Relaxed structures: I41md NbP(103) on I41md TaP(103)

1 cell of NbP(103) on 1 of TaP(103), with [010] along [010]; the film is strained by −0.5% and −0.5% in the plane and +0.5% along its normal. The learned potential PET-MAD placed the film on the substrate, for up to three pairs of terminations. DFT then relaxed up to 6 Å on each side of the interface, with the rest of the substrate held and the rest of the film rigid, and the same atoms of each slab alone.

The interface (10 Nb, 20 P and 10 Ta atoms), relaxed in r2SCAN+rVV10:
40
Lattice="3.3177 0 0 -1.6588 7.5478 0 0 0 38.4" pbc="T T F"
P 0 0.379 7.581
Ta 1.658 2.226 7.772
Ta 1.657 5.571 8.134
P 0 3.841 8.527
Ta 1.66 0.151 9.701
Ta 1.659 3.345 10.445
P 1.658 5.904 10.493
P 0 1.52 11.075
Ta 0 5.468 12.322
Ta 1.659 1.148 12.945
P 1.659 3.665 12.947
P 1.657 6.887 13.581
Ta -0.002 3.282 14.819
P 1.653 1.47 15.437
Ta -0.002 6.486 15.46
P 1.654 4.675 16.105
Ta -0.004 1.071 17.272
P -0.008 6.834 17.946
Ta -0.003 4.314 17.978
P 1.648 2.519 18.594
P 0.032 0.516 19.82
Nb 0.025 6.259 20.426
P 0.03 3.741 20.462
Nb 1.686 1.964 21.146
P 1.687 5.925 22.313
P 0.03 1.575 22.996
Nb 0.027 4.114 22.963
Nb 0.027 7.312 23.62
P 1.686 3.717 24.852
Nb 0.028 1.912 25.499
P 1.686 6.932 25.502
Nb 0.027 5.132 26.137
P 1.686 1.546 27.389
P 1.685 4.713 27.982
Nb 1.687 7.272 28.028
Nb 0.027 2.917 28.759
P 0.029 6.821 29.953
Nb 1.688 5.095 30.349
Nb 0.029 0.863 30.771
P 1.69 2.735 30.863

The slab of I41md TaP(103) alone (10 P and 10 Ta atoms), relaxed in r2SCAN+rVV10:
20
Lattice="3.3177 0 0 -1.6588 7.5478 0 0 0 24" pbc="T T F"
P 0 0.379 6.51
Ta 1.658 2.226 6.701
Ta 1.657 5.571 7.063
P 0 3.841 7.455
Ta 1.66 0.151 8.63
Ta 1.659 3.345 9.374
P 1.658 5.904 9.422
P 0 1.52 10.004
Ta 0 5.468 11.251
Ta 1.659 1.148 11.874
P 1.659 3.665 11.876
P 1.658 6.904 12.49
Ta 0.001 3.27 13.748
P 1.659 1.469 14.399
Ta 0.002 6.524 14.37
P 1.66 4.715 14.927
Ta 0 1.062 16.279
Ta -0.003 4.273 16.704
P 0.009 6.783 16.903
P 1.658 2.628 17.498

The strained slab of I41md NbP(103) alone (10 Nb and 10 P atoms), relaxed in r2SCAN+rVV10:
20
Lattice="3.3177 0 0 -1.6588 7.5478 0 0 0 24" pbc="T T F"
P 0.007 0.396 6.493
P 0.002 3.797 7.059
Nb 0.009 6.288 7.237
Nb 1.668 1.98 7.669
P 1.665 5.89 9.048
P 0.008 1.577 9.57
Nb 0.006 4.076 9.598
Nb 0.006 7.328 10.235
P 1.667 3.684 11.489
Nb 0.008 1.899 12.112
P 1.667 6.92 12.115
Nb 0.007 5.12 12.749
P 1.666 1.534 14.002
P 1.666 4.7 14.594
Nb 1.668 7.26 14.641
Nb 0.008 2.905 15.372
P 0.009 6.809 16.566
Nb 1.668 5.083 16.962
Nb 0.01 0.851 17.384
P 1.67 2.723 17.475
